Relaxed point defects in Bi4Sb2S9 (C2/c)

Each is one defect in a periodic cell, named by the atoms that it adds and removes. Nearby atoms may have rearranged, and its site needn't be the most stable one. Unless it was free, the lattice is the bulk crystal's, which may come from another functional.

W in place of one Bi atom (Bi23S54Sb12W, atomic moments summing to 0.9 μB), loosely relaxed in r2SCAN+rVV10:
90
Lattice="11.3984 0 0.245 5.6992 11.5477 0.1225 0.2512 0 18.9568" pbc="T T T"
Bi 3.848 3.843 0.428
Bi 9.683 7.676 0.442
Bi 9.455 0.033 0.559
S 5.927 5.015 1.509
S 11.713 8.961 1.504
S 11.561 1.166 1.628
S 7.566 9.513 1.673
S 7.521 1.811 1.776
S 13.274 5.712 1.795
S 3.702 1.101 1.866
S 9.402 4.971 2.043
S 15.158 8.857 2.187
Sb 5.653 7.691 3.094
Sb 11.318 3.826 3.202
Sb 11.308 11.524 3.182
Bi 7.573 11.389 3.538
Bi 7.582 3.732 3.596
Bi 13.306 7.607 3.636
S 4.025 6.444 4.593
S 9.737 2.56 4.71
S 9.708 10.236 4.689
S 5.712 1.824 4.859
S 5.779 9.528 4.895
S 11.444 5.692 4.988
S 1.747 2.56 5.12
S 7.491 6.412 5.271
S 13.174 10.24 5.396
Bi 3.878 3.793 6.18
Bi 9.608 7.653 6.322
Bi 15.309 11.442 6.505
Sb 5.867 0 6.696
Sb 5.877 7.689 6.731
Sb 11.573 3.882 6.82
S 7.781 1.162 7.864
S 7.796 8.867 7.899
S 13.492 5.053 7.97
S 3.963 1.931 8.107
S 5.56 5.143 8.203
S 9.727 5.805 8.249
S 11.238 1.299 8.403
S 11.259 9.045 8.42
S 15.489 9.645 8.478
Bi 1.968 0.143 9.216
Bi 7.687 3.998 9.243
Bi 13.394 7.899 9.409
Bi 3.915 3.802 9.966
Bi 9.575 7.647 10.1
Bi 9.601 0.085 10.175
S 1.938 2.028 11.035
S 6.048 2.628 10.964
S 11.737 6.504 11.134
S 7.619 5.825 11.165
S 9.559 2.784 11.349
S 6.05 10.693 11.348
S 3.858 6.644 11.435
S 13.328 9.681 11.373
S 9.226 10.504 11.673
Sb 11.515 3.867 12.543
Sb 11.392 11.533 12.628
Sb 5.664 7.803 12.653
W 2.035 0.269 12.898
Bi 7.754 3.883 13.006
Bi 13.3 7.758 13.207
S 3.93 1.319 13.8
S 9.902 4.991 14.147
S 11.671 1.881 14.173
S 6.009 5.854 14.322
S 11.38 9.679 14.378
S 7.619 1.069 14.482
S 15.449 8.788 14.515
S 7.159 10.491 14.623
S 13.414 5.004 14.674
Bi 4.148 3.86 15.615
Bi 9.384 7.706 15.592
Bi 15.606 11.438 15.847
Sb 11.846 3.698 16.149
Sb 6.369 7.514 16.218
Sb 11.769 11.446 16.204
S 2.329 2.514 17.042
S 13.652 10.271 17.291
S 8.115 6.187 17.35
S 4.181 5.7 17.495
S 9.64 9.521 17.508
S 9.833 1.859 17.58
S 5.792 2.532 17.675
S 11.6 6.464 17.672
S 5.628 10.175 17.744
Bi 7.897 3.637 18.802
Bi 13.663 7.532 18.82
Bi 7.782 11.369 18.754

W in place of one Bi atom (Bi23S54Sb12W, charge +2, atomic moments summing to 0.9 μB), loosely relaxed in r2SCAN+rVV10:
90
Lattice="11.3984 0 0.245 5.6992 11.5477 0.1225 0.2512 0 18.9568" pbc="T T T"
Bi 9.532 0.082 0.546
Bi 3.961 3.764 0.492
Bi 9.435 7.792 0.626
S 5.969 5.051 1.535
S 11.658 1.232 1.592
S 11.574 8.932 1.587
S 7.536 9.601 1.637
S 7.591 1.894 1.742
S 13.196 5.695 1.72
S 3.738 1.196 1.874
S 15.064 8.785 1.999
S 9.444 5.029 2.089
Sb 5.643 7.628 3.037
Sb 5.68 0.067 3.073
Sb 11.359 3.853 3.222
Bi 7.638 3.756 3.631
Bi 13.305 7.547 3.647
Bi 7.593 11.463 3.568
S 4.028 6.39 4.497
S 9.753 10.286 4.623
S 9.775 2.564 4.725
S 5.683 9.568 4.784
S 5.773 1.843 4.892
S 11.502 5.685 5.014
S 7.44 6.516 5.096
S 1.768 2.519 5.16
S 13.203 10.27 5.354
Bi 3.9 3.758 6.237
Bi 9.615 7.682 6.246
Bi 15.316 11.469 6.517
Sb 5.886 7.784 6.659
Sb 11.576 3.855 6.845
Sb 11.578 11.509 6.823
S 7.812 8.929 7.779
S 7.772 1.124 7.918
S 13.505 5.015 8.007
S 9.623 5.789 8.137
S 3.999 1.918 8.163
S 5.563 5.152 8.24
S 11.286 8.946 8.281
S 11.208 1.341 8.474
S 15.521 9.637 8.464
Bi 1.954 0.172 9.219
Bi 7.661 3.992 9.28
Bi 13.428 7.831 9.327
Bi 3.93 3.814 10.007
Bi 9.631 7.583 10.043
Bi 9.543 0.044 10.169
S 11.768 6.371 11.009
S 2.028 1.954 11.12
S 6.051 2.654 11.083
S 7.669 5.838 11.192
S 13.178 9.656 11.273
S 9.539 2.72 11.425
S 3.878 6.718 11.351
S 6.039 10.684 11.366
S 9.251 10.476 11.667
Sb 11.573 3.751 12.494
Sb 5.647 7.942 12.61
Sb 11.352 11.488 12.682
W 1.99 0.084 12.974
Bi 7.796 3.917 13.036
Bi 13.293 7.744 13.09
S 3.859 1.151 13.949
S 11.725 1.756 14.199
S 10.034 4.947 14.188
S 6.004 5.969 14.294
S 15.352 8.89 14.398
S 11.463 9.643 14.469
S 7.248 10.043 14.503
S 7.551 1.152 14.583
S 13.489 4.914 14.593
Bi 4.193 3.738 15.52
Bi 15.507 11.538 15.829
Bi 9.791 7.524 15.903
Sb 11.867 3.696 16.071
Sb 11.74 11.443 16.281
Sb 5.771 7.325 16.367
S 2.43 2.651 17.112
S 4.114 5.76 17.375
S 7.85 6.384 17.364
S 13.663 10.339 17.384
S 9.865 1.926 17.579
S 9.739 9.532 17.593
S 5.869 2.602 17.709
S 11.34 6.37 17.654
S 5.692 10.289 17.676
Bi 7.816 11.461 18.7
Bi 8.008 3.736 18.81
Bi 13.532 7.679 18.946

W in place of one Bi atom (Bi23S54Sb12W, charge +3), loosely relaxed in HSE06:
90
Lattice="11.3984 0 0.245 5.6992 11.5477 0.1225 0.2512 0 18.9568" pbc="T T T"
Bi 9.545 0.125 0.5
Bi 3.976 3.747 0.585
Bi 9.386 7.907 0.668
S 11.686 1.204 1.552
S 5.989 5.027 1.583
S 11.557 8.952 1.577
S 7.584 9.651 1.585
S 7.61 1.888 1.776
S 13.183 5.736 1.754
S 3.77 1.23 1.971
S 14.997 8.817 2.039
S 9.442 5.015 2.13
Sb 5.689 0.084 3.131
Sb 5.605 7.634 3.055
Sb 11.328 3.86 3.24
Bi 7.693 3.732 3.643
Bi 7.649 11.478 3.585
Bi 13.275 7.504 3.69
S 4.018 6.39 4.451
S 9.748 10.315 4.622
S 9.812 2.552 4.701
S 5.68 9.539 4.76
S 5.836 1.801 4.942
S 11.505 5.648 5.01
S 7.42 6.539 5.068
S 1.803 2.507 5.183
S 13.204 10.238 5.419
Bi 3.923 3.733 6.245
Bi 9.571 7.671 6.289
Bi 15.316 11.414 6.541
Sb 5.889 7.768 6.615
Sb 11.649 3.861 6.83
Sb 11.634 11.506 6.845
S 7.773 8.891 7.747
S 7.813 1.084 7.925
S 13.543 5.007 7.964
S 4.051 1.939 8.142
S 9.644 5.794 8.129
S 5.603 5.141 8.216
S 11.232 8.946 8.33
S 11.219 1.323 8.463
S 15.519 9.627 8.468
Bi 1.989 0.208 9.17
Bi 7.664 3.997 9.261
Bi 13.341 7.847 9.385
Bi 4.002 3.78 9.984
Bi 9.623 7.551 10.04
Bi 9.621 0.03 10.125
S 2.093 1.948 11.04
S 6.107 2.613 11.021
S 11.741 6.397 11.028
S 7.652 5.792 11.181
S 13.176 9.666 11.305
S 6.15 10.662 11.286
S 9.564 2.708 11.44
S 3.828 6.693 11.404
S 9.211 10.441 11.599
Sb 11.578 3.728 12.489
Sb 5.596 7.874 12.625
Sb 11.232 11.386 12.626
W 1.921 0.122 12.941
Bi 7.787 3.879 12.969
Bi 13.307 7.778 13.119
S 3.788 1.124 13.871
S 11.781 1.624 14.008
S 10.048 4.902 14.112
S 5.987 5.972 14.297
S 15.361 8.906 14.369
S 7.251 10.037 14.398
S 11.408 9.661 14.452
S 7.566 1.117 14.57
S 13.433 4.91 14.64
Bi 9.763 0.048 15.731
Bi 4.091 3.816 15.687
Bi 9.725 7.452 15.877
Sb 11.78 4.065 16.239
Sb 11.779 11.428 16.219
Sb 5.812 7.324 16.341
S 2.299 2.927 17.304
S 7.839 6.358 17.349
S 13.68 10.32 17.305
S 4.187 5.814 17.417
S 11.428 6.294 17.453
S 9.793 9.427 17.547
S 9.819 1.939 17.593
S 5.716 10.326 17.67
S 5.798 2.586 17.804
Bi 7.778 11.521 18.669
Bi 7.934 3.712 18.868
Bi 13.625 7.733 19.09

W in place of one Bi atom (Bi23S54Sb12W, charge +2, atomic moments summing to 0.9 μB), loosely relaxed in HSE06:
90
Lattice="11.3984 0 0.245 5.6992 11.5477 0.1225 0.2512 0 18.9568" pbc="T T T"
Bi 9.55 0.094 0.525
Bi 4.004 3.779 0.468
Bi 9.449 7.813 0.601
S 5.976 5.041 1.509
S 11.65 1.218 1.579
S 11.576 8.93 1.555
S 7.556 9.625 1.643
S 7.595 1.912 1.745
S 13.185 5.726 1.714
S 3.737 1.218 1.926
S 15.042 8.782 2.034
S 9.437 5.03 2.124
Sb 5.59 7.673 3.036
Sb 5.643 0.091 3.095
Sb 11.325 3.865 3.241
Bi 7.663 3.737 3.618
Bi 13.311 7.52 3.634
Bi 7.62 11.453 3.551
S 4.024 6.399 4.451
S 9.751 10.306 4.599
S 9.772 2.57 4.692
S 5.681 9.541 4.776
S 5.791 1.817 4.904
S 11.495 5.654 5.009
S 7.442 6.519 5.121
S 1.764 2.529 5.181
S 13.211 10.27 5.4
Bi 3.874 3.737 6.258
Bi 9.582 7.663 6.27
Bi 15.299 11.448 6.549
Sb 5.915 7.789 6.619
Sb 11.61 3.876 6.824
Sb 11.617 11.526 6.811
S 7.802 8.93 7.731
S 7.78 1.12 7.896
S 13.506 5.015 7.966
S 9.622 5.81 8.132
S 3.991 1.934 8.159
S 5.548 5.145 8.267
S 11.276 8.946 8.307
S 11.208 1.336 8.497
S 15.515 9.657 8.469
Bi 1.932 0.191 9.24
Bi 7.629 4.015 9.301
Bi 13.39 7.853 9.36
Bi 3.961 3.795 9.993
Bi 9.67 7.574 10.022
Bi 9.597 0.033 10.157
S 11.772 6.382 10.98
S 2.026 1.938 11.117
S 6.063 2.669 11.055
S 7.681 5.826 11.198
S 13.196 9.64 11.282
S 6.068 10.672 11.343
S 3.875 6.707 11.391
S 9.544 2.722 11.454
S 9.249 10.463 11.692
Sb 11.547 3.737 12.513
Sb 5.617 7.916 12.634
Sb 11.293 11.47 12.704
W 1.995 0.091 12.943
Bi 7.836 3.944 13.018
Bi 13.312 7.753 13.074
S 3.855 1.144 13.931
S 11.735 1.786 14.186
S 10.051 4.939 14.158
S 6.006 5.989 14.298
S 15.345 8.877 14.378
S 11.476 9.671 14.474
S 7.19 10.089 14.487
S 7.563 1.151 14.622
S 13.496 4.901 14.625
Bi 4.183 3.752 15.527
Bi 9.775 0.009 15.723
Bi 9.803 7.528 15.94
Sb 11.923 3.64 16.043
Sb 11.771 11.435 16.256
Sb 5.799 7.304 16.359
S 2.447 2.637 17.075
S 7.861 6.37 17.324
S 4.142 5.742 17.358
S 13.669 10.333 17.351
S 9.85 1.903 17.587
S 9.722 9.519 17.589
S 5.87 2.604 17.735
S 11.321 6.372 17.698
S 5.687 10.288 17.703
Bi 7.769 11.451 18.722
Bi 7.982 3.728 18.834
Bi 13.487 7.667 18.945

W in place of one Bi atom (Bi23S54Sb12W, charge +1), loosely relaxed in HSE06:
90
Lattice="11.3984 0 0.245 5.6992 11.5477 0.1225 0.2512 0 18.9568" pbc="T T T"
Bi 3.992 3.852 0.366
Bi 9.518 0.107 0.531
Bi 9.451 7.815 0.573
S 5.971 5.092 1.428
S 11.569 8.939 1.549
S 11.613 1.221 1.613
S 7.542 1.936 1.697
S 13.175 5.734 1.694
S 7.536 9.618 1.658
S 3.706 1.228 1.936
S 9.425 5.034 2.099
S 15.027 8.819 2.085
Sb 5.602 0.099 3.08
Sb 5.56 7.709 3.059
Sb 11.298 3.852 3.235
Bi 7.627 3.745 3.576
Bi 13.284 7.519 3.629
Bi 7.613 11.453 3.555
S 3.997 6.405 4.459
S 9.745 10.296 4.593
S 9.72 2.566 4.653
S 5.693 9.539 4.814
S 5.786 1.818 4.894
S 11.466 5.637 5.012
S 1.743 2.52 5.174
S 7.444 6.494 5.16
S 13.235 10.268 5.416
Bi 3.865 3.729 6.26
Bi 9.582 7.641 6.298
Bi 15.308 11.452 6.606
Sb 5.918 7.765 6.652
Sb 11.588 3.854 6.826
Sb 11.63 11.525 6.804
S 7.803 8.898 7.778
S 7.765 1.123 7.899
S 13.477 4.992 7.951
S 3.995 1.938 8.157
S 5.53 5.157 8.249
S 9.638 5.803 8.16
S 11.313 8.931 8.309
S 15.522 9.66 8.519
S 11.22 1.299 8.557
Bi 1.972 0.158 9.322
Bi 7.595 4.013 9.303
Bi 13.44 7.842 9.352
Bi 3.929 3.784 10.001
Bi 9.723 7.577 10.049
Bi 9.621 0.025 10.251
S 11.807 6.329 10.975
S 6.033 2.7 11.074
S 2.063 1.956 11.151
S 7.685 5.844 11.185
S 13.191 9.583 11.282
S 9.537 2.749 11.417
S 3.923 6.703 11.383
S 6.097 10.689 11.395
S 9.245 10.474 11.751
Sb 11.549 3.751 12.49
Sb 5.654 7.924 12.65
Sb 11.317 11.473 12.676
W 1.956 0.1 13.023
Bi 7.876 3.991 13.025
Bi 13.345 7.704 13.07
S 3.886 1.097 13.949
S 10.068 4.995 14.135
S 11.689 1.763 14.186
S 6.004 5.979 14.297
S 15.353 8.88 14.363
S 13.541 4.809 14.522
S 11.549 9.668 14.475
S 7.231 10.055 14.568
S 7.606 1.188 14.658
Bi 4.212 3.598 15.393
Bi 9.802 0.013 15.73
Bi 9.78 7.66 15.898
Sb 11.962 3.591 15.996
Sb 11.791 11.457 16.242
Sb 5.765 7.281 16.364
S 2.484 2.555 16.997
S 4.073 5.714 17.294
S 7.867 6.412 17.306
S 13.672 10.356 17.376
S 9.892 1.906 17.592
S 9.702 9.585 17.61
S 5.877 2.619 17.687
S 11.317 6.484 17.652
S 5.655 10.259 17.749
Bi 7.729 11.445 18.743
Bi 7.975 3.758 18.793
Bi 13.483 7.688 18.927

W in place of one Bi atom (Bi23S54Sb12W, atomic moments summing to 0.9 μB), loosely relaxed in HSE06:
90
Lattice="11.3984 0 0.245 5.6992 11.5477 0.1225 0.2512 0 18.9568" pbc="T T T"
Bi 3.886 3.857 0.412
Bi 9.719 7.676 0.396
Bi 9.486 0.05 0.539
S 5.933 5.012 1.491
S 11.708 8.943 1.476
S 11.563 1.164 1.604
S 7.568 9.525 1.67
S 7.524 1.829 1.778
S 13.284 5.727 1.8
S 3.703 1.101 1.912
S 9.391 4.976 2.086
S 15.154 8.864 2.225
Sb 5.617 7.707 3.12
Sb 11.283 3.849 3.224
Sb 11.276 11.533 3.208
Bi 7.594 11.37 3.51
Bi 7.607 3.711 3.582
Bi 13.326 7.588 3.617
S 4.021 6.457 4.567
S 9.737 2.571 4.686
S 9.705 10.25 4.664
S 5.723 1.788 4.863
S 5.777 9.502 4.9
S 11.439 5.667 4.989
S 1.742 2.566 5.144
S 7.491 6.422 5.299
S 13.179 10.244 5.434
Bi 3.852 3.771 6.2
Bi 9.583 7.642 6.346
Bi 15.286 11.427 6.534
Sb 5.903 0.017 6.682
Sb 5.915 7.715 6.711
Sb 11.605 3.903 6.796
S 7.786 1.167 7.839
S 13.498 5.058 7.927
S 7.803 8.878 7.86
S 3.956 1.949 8.099
S 5.55 5.136 8.224
S 9.72 5.822 8.238
S 11.233 1.299 8.434
S 11.256 9.037 8.445
S 15.481 9.665 8.479
Bi 1.944 0.175 9.245
Bi 7.65 4.011 9.262
Bi 13.362 7.911 9.441
Bi 3.948 3.788 9.94
Bi 9.618 7.633 10.078
Bi 9.639 0.066 10.159
S 6.055 2.632 10.938
S 1.949 2.015 11.047
S 11.746 6.512 11.113
S 7.627 5.807 11.166
S 6.076 10.688 11.325
S 9.559 2.773 11.386
S 13.335 9.664 11.38
S 3.85 6.629 11.481
S 9.227 10.495 11.695
Sb 11.491 3.845 12.552
Sb 11.335 11.516 12.65
Sb 5.632 7.783 12.676
W 2.042 0.26 12.873
Bi 7.781 3.908 12.98
Bi 13.329 7.772 13.194
S 3.921 1.302 13.786
S 9.915 4.973 14.117
S 11.695 1.898 14.166
S 6.024 5.891 14.327
S 11.391 9.709 14.385
S 7.621 1.069 14.506
S 15.442 8.79 14.495
S 7.114 10.517 14.59
S 13.421 4.993 14.706
Bi 4.134 3.874 15.636
Bi 9.356 7.723 15.604
Bi 15.551 11.478 15.871
Sb 11.886 3.662 16.11
Sb 6.399 7.499 16.212
Sb 11.803 11.437 16.181
S 2.343 2.517 17.008
S 8.122 6.165 17.293
S 13.657 10.262 17.259
S 4.169 5.682 17.499
S 9.626 9.499 17.502
S 9.818 1.847 17.589
S 5.783 2.534 17.702
S 11.616 6.472 17.678
S 5.622 10.19 17.745
Bi 7.855 3.631 18.829
Bi 13.633 7.524 18.85
Bi 7.742 11.351 18.775

W in place of one Bi atom (Bi23S54Sb12W, charge -1), relaxed in HSE06:
90
Lattice="11.3984 0 0.245 5.6992 11.5477 0.1225 0.2512 0 18.9568" pbc="T T T"
Bi 9.538 0.239 0.544
Bi 3.825 3.947 0.515
S 11.691 8.982 1.384
S 11.59 1.331 1.625
S 5.983 5.037 1.556
S 7.555 9.574 1.594
S 13.169 5.799 1.695
S 7.494 1.768 1.8
S 3.718 1.098 1.903
S 9.424 4.881 2.01
S 15.054 8.949 2.262
Sb 5.539 7.722 3.075
Sb 11.297 3.76 3.185
Sb 11.292 11.504 3.215
Bi 7.579 11.409 3.453
Bi 7.668 3.664 3.555
Bi 13.199 7.571 3.612
S 3.943 6.422 4.448
S 9.643 10.24 4.641
S 9.8 2.543 4.705
S 5.689 9.504 4.85
S 5.715 1.759 4.871
S 11.376 5.704 5.004
S 1.799 2.642 5.131
S 7.509 6.507 5.244
S 13.027 10.145 5.45
Bi 3.937 3.769 6.201
Bi 9.588 7.709 6.407
Bi 15.157 11.281 6.513
Sb 5.853 7.715 6.639
Sb 5.787 0 6.713
Sb 11.68 3.977 6.791
S 7.71 1.101 7.826
S 7.67 8.941 7.788
S 13.575 5.13 7.927
S 3.936 1.937 8.043
S 5.696 5.083 8.22
S 11.288 1.127 8.326
S 9.689 5.885 8.295
S 15.293 9.506 8.413
S 11.079 9.097 8.641
Bi 1.885 0.003 9.245
Bi 7.785 3.91 9.293
Bi 13.14 7.698 9.807
Bi 4.096 3.774 9.9
Bi 9.366 7.714 10.107
Bi 15.371 11.456 10.183
S 6.152 2.5 10.873
S 1.987 2.005 10.972
S 7.634 5.648 11.232
S 6.027 10.515 11.197
S 9.63 2.653 11.412
S 11.36 6.747 11.438
S 3.331 6.339 11.475
S 13.56 9.652 11.659
S 9.216 10.57 11.787
Sb 11.496 3.777 12.651
Sb 5.836 7.634 12.749
Sb 11.81 11.287 12.691
W 2.411 0.621 12.822
Bi 7.805 3.724 13.009
Bi 13.482 7.622 13.529
S 4.183 1.522 13.709
S 11.952 1.774 14.08
Bi 8.418 8.332 14.108
S 7.766 0.808 14.246
S 9.906 4.828 14.19
S 6.006 5.645 14.37
S 11.351 9.696 14.49
S 15.677 8.613 14.633
S 7.393 10.648 14.558
S 13.28 5.021 14.811
Bi 4.016 3.909 15.88
Bi 15.912 11.357 15.95
Sb 6.689 7.231 16.192
Sb 11.948 11.404 16.169
Sb 11.697 4.449 16.595
S 8.446 5.901 17.2
S 13.807 10.247 17.212
S 2.075 2.986 17.39
S 11.852 6.892 17.362
S 9.592 9.656 17.397
S 9.787 1.871 17.475
S 4.311 5.782 17.618
S 5.65 2.562 17.757
S 5.713 10.172 17.772
Bi 7.935 11.319 18.661
Bi 7.777 3.752 18.779
Bi 9.948 7.758 19.046
Bi 13.833 7.758 18.954

W in place of one Bi atom (Bi23S54Sb12W, charge -2, atomic moments summing to 0.9 μB), loosely relaxed in HSE06:
90
Lattice="11.3984 0 0.245 5.6992 11.5477 0.1225 0.2512 0 18.9568" pbc="T T T"
Bi 3.81 3.957 0.495
Bi 9.564 0.201 0.561
S 11.672 8.999 1.366
S 5.963 5.044 1.556
S 7.607 9.545 1.636
S 11.598 1.289 1.682
S 13.137 5.805 1.674
S 7.46 1.768 1.803
S 3.74 1.123 1.982
S 9.426 4.862 2.017
S 15.049 8.93 2.248
Sb 5.539 7.703 3.085
Sb 11.285 3.731 3.194
Sb 11.314 11.54 3.256
Bi 7.602 11.379 3.496
Bi 7.642 3.658 3.553
Bi 13.184 7.575 3.591
S 3.911 6.396 4.414
S 9.778 2.535 4.718
S 9.677 10.248 4.701
S 5.797 1.75 4.935
S 5.682 9.483 4.856
S 11.393 5.677 4.991
S 1.782 2.586 5.161
S 7.462 6.458 5.208
S 13.117 10.116 5.524
Bi 3.929 3.763 6.183
Bi 9.558 7.685 6.417
Sb 5.831 7.647 6.639
Bi 15.238 11.266 6.638
Sb 11.649 3.953 6.787
Sb 11.561 11.485 6.881
S 7.64 8.859 7.787
S 13.564 5.093 7.908
S 7.754 1.013 7.963
S 4.013 1.955 8.045
S 5.674 5.095 8.193
S 9.675 5.853 8.3
S 11.304 1.166 8.408
S 11.031 9.049 8.545
S 15.432 9.491 8.533
Bi 2.064 0.088 9.177
Bi 7.742 3.909 9.287
Bi 13.144 7.674 9.745
Bi 4.022 3.797 9.92
Bi 9.36 7.705 10.117
Bi 15.529 11.447 10.322
S 2.018 1.999 10.913
S 6.083 2.545 10.9
S 7.649 5.641 11.226
S 6.291 10.577 11.307
S 9.592 2.651 11.415
S 3.313 6.396 11.38
S 11.367 6.718 11.392
S 13.373 9.675 11.52
S 9.372 10.594 11.651
Sb 11.48 3.792 12.607
Sb 11.575 11.312 12.574
Sb 5.862 7.669 12.68
W 2.315 0.6 12.886
Bi 7.777 3.717 13.031
Bi 13.48 7.745 13.425
S 4.113 1.548 13.727
S 11.901 1.764 14.043
Bi 8.448 8.292 14.012
S 9.899 4.826 14.172
S 5.97 5.684 14.344
S 7.897 0.941 14.399
S 15.685 8.739 14.495
S 11.364 9.764 14.465
S 7.48 10.603 14.601
S 13.258 5.057 14.792
Bi 3.976 3.947 15.846
Bi 15.836 11.469 15.926
Sb 6.722 7.269 16.15
Sb 12.012 11.493 16.119
Sb 11.682 4.479 16.572
S 8.418 5.885 17.195
S 13.817 10.256 17.199
S 2.057 3.014 17.383
S 11.83 6.904 17.351
S 9.511 9.597 17.389
S 9.823 1.899 17.546
S 4.301 5.803 17.613
S 5.629 2.581 17.748
S 5.7 10.187 17.815
Bi 7.924 11.259 18.67
Bi 7.758 3.739 18.777
Bi 13.813 7.77 18.94
Bi 9.926 7.743 19.055

W in place of one Bi atom (Bi23S54Sb12W, charge -3, atomic moments summing to 1.8 μB), loosely relaxed in HSE06:
90
Lattice="11.3984 0 0.245 5.6992 11.5477 0.1225 0.2512 0 18.9568" pbc="T T T"
Bi 3.822 3.882 0.402
Bi 9.6 0.17 0.622
S 11.597 8.872 1.408
S 5.902 5.006 1.529
S 11.629 1.293 1.714
S 13.172 5.715 1.706
S 7.554 9.506 1.67
S 7.473 1.761 1.82
S 3.778 1.053 1.953
S 9.404 4.891 2.084
S 15.048 8.895 2.252
Sb 5.503 7.694 3.106
Sb 11.255 3.73 3.236
Sb 11.34 11.494 3.255
Bi 13.188 7.547 3.548
Bi 7.611 11.356 3.471
Bi 7.6 3.641 3.569
S 3.908 6.401 4.489
S 9.706 10.227 4.714
S 9.722 2.533 4.758
S 5.789 1.719 4.924
S 5.697 9.483 4.878
S 11.393 5.654 5.043
S 1.71 2.523 5.198
S 7.48 6.443 5.252
S 13.155 10.095 5.562
Bi 3.869 3.684 6.188
Bi 9.582 7.687 6.412
Sb 5.865 7.661 6.65
Bi 15.255 11.289 6.663
Sb 11.591 3.917 6.818
Sb 11.559 11.446 6.887
S 7.681 8.881 7.796
S 13.537 5.024 7.925
S 7.749 0.993 8.002
S 3.989 1.895 8.087
S 5.621 5.06 8.179
S 9.68 5.876 8.321
S 11.289 1.177 8.467
S 11.084 9.064 8.514
S 15.495 9.523 8.577
Bi 2.069 0.137 9.246
Bi 7.712 3.935 9.311
Bi 13.273 7.699 9.665
Bi 3.968 3.849 9.927
Bi 9.432 7.747 10.121
Bi 15.469 11.466 10.372
S 1.931 2.049 10.972
S 6.051 2.671 10.971
S 7.636 5.737 11.185
S 3.433 6.416 11.291
S 11.46 6.699 11.306
S 9.573 2.714 11.435
S 13.383 9.629 11.434
S 6.228 10.675 11.472
S 9.409 10.694 11.724
Sb 5.866 0 12.547
Sb 11.444 3.918 12.547
Sb 5.889 7.962 12.591
W 2.255 0.611 12.905
Bi 7.785 3.909 13.062
Bi 13.471 7.765 13.312
S 4.177 1.525 13.755
S 9.926 5.035 14.114
Bi 8.396 8.395 14.124
S 11.806 1.989 14.206
S 5.928 5.806 14.24
S 15.637 8.845 14.42
S 11.474 9.796 14.42
S 7.783 1.146 14.622
S 13.489 5.009 14.686
S 7.415 10.705 14.719
Bi 4.175 3.898 15.685
Bi 15.735 11.49 15.96
Sb 11.91 3.785 16.133
Sb 6.595 7.288 16.141
Sb 11.91 11.475 16.188
S 2.32 2.585 17.074
S 8.319 5.874 17.098
S 13.759 10.316 17.299
S 11.717 6.682 17.413
S 9.484 9.513 17.356
S 4.214 5.718 17.55
S 9.892 1.903 17.622
S 5.761 2.562 17.733
S 5.658 10.164 17.83
Bi 7.932 11.168 18.649
Bi 7.806 3.763 18.794
Bi 13.624 7.631 18.838
Bi 9.892 7.592 18.985

V in place of one Bi atom (Bi23S54Sb12V, charge +2), loosely relaxed in r2SCAN+rVV10:
90
Lattice="11.3984 0 0.245 5.6992 11.5477 0.1225 0.2512 0 18.9568" pbc="T T T"
Bi 9.528 0.09 0.541
Bi 3.834 3.798 0.482
Bi 9.44 7.758 0.627
S 11.678 1.18 1.583
S 5.891 5.032 1.566
S 11.632 8.831 1.625
S 7.514 9.541 1.571
S 7.558 1.886 1.707
S 13.264 5.669 1.844
S 3.762 1.051 1.853
S 9.378 4.997 2.094
S 15.1 8.787 2.109
Sb 5.632 7.655 3.031
Sb 11.288 3.824 3.23
Sb 11.394 11.488 3.158
Bi 7.632 11.388 3.531
Bi 7.566 3.731 3.614
Bi 13.297 7.591 3.697
S 4.082 6.43 4.593
S 9.764 10.196 4.624
S 9.712 2.54 4.729
S 5.75 1.762 4.847
S 5.744 9.542 4.832
S 11.45 5.662 5.027
S 1.711 2.479 5.108
S 7.529 6.492 5.223
S 13.212 10.224 5.385
Bi 3.879 3.677 6.094
Bi 9.661 7.679 6.333
Bi 15.326 11.443 6.483
Sb 5.857 7.703 6.639
Sb 11.58 11.517 6.83
Sb 11.608 3.857 6.854
S 7.799 1.129 7.872
S 13.563 5.035 7.917
S 7.8 8.886 7.909
S 5.69 5.066 8.041
S 4.006 1.9 8.069
S 9.755 5.807 8.243
S 11.307 1.211 8.415
S 11.298 9 8.444
S 15.494 9.631 8.506
Bi 7.793 3.938 9.216
Bi 7.741 11.497 9.259
Bi 13.486 7.909 9.427
Bi 4.076 3.936 9.804
Bi 9.61 7.611 10.129
Bi 9.616 0.09 10.173
S 1.974 2.187 10.915
S 6.084 2.627 10.935
S 7.59 5.816 11.095
S 11.723 6.434 11.25
S 13.282 9.682 11.348
S 6.137 10.73 11.314
S 9.58 2.851 11.362
S 3.86 6.631 11.402
S 9.083 10.469 11.706
V 1.952 0.706 12.458
Sb 11.463 4.053 12.554
Sb 5.807 7.744 12.597
Sb 11.175 11.512 12.616
Bi 7.678 3.911 12.957
Bi 13.448 7.826 13.224
S 3.693 1.154 13.848
S 11.85 1.632 13.971
S 9.865 5.021 14.16
S 5.915 5.879 14.33
S 15.593 9.005 14.313
S 11.441 9.718 14.402
S 7.566 1.195 14.524
S 13.348 5.067 14.756
S 7.536 9.045 14.755
Bi 9.813 0.087 15.716
Bi 4.093 3.865 15.668
Bi 9.637 7.795 15.714
Sb 6 7.697 16.203
Sb 11.774 11.489 16.243
Sb 11.764 4.094 16.415
S 2.225 2.715 17.183
S 7.926 6.525 17.346
S 13.691 10.323 17.276
S 9.817 1.957 17.634
S 4.169 5.687 17.561
S 5.723 10.335 17.607
S 5.773 2.557 17.698
S 9.935 9.546 17.67
S 11.501 6.274 17.755
Bi 7.873 11.463 18.671
Bi 7.848 3.771 18.784
Bi 13.609 7.478 18.919
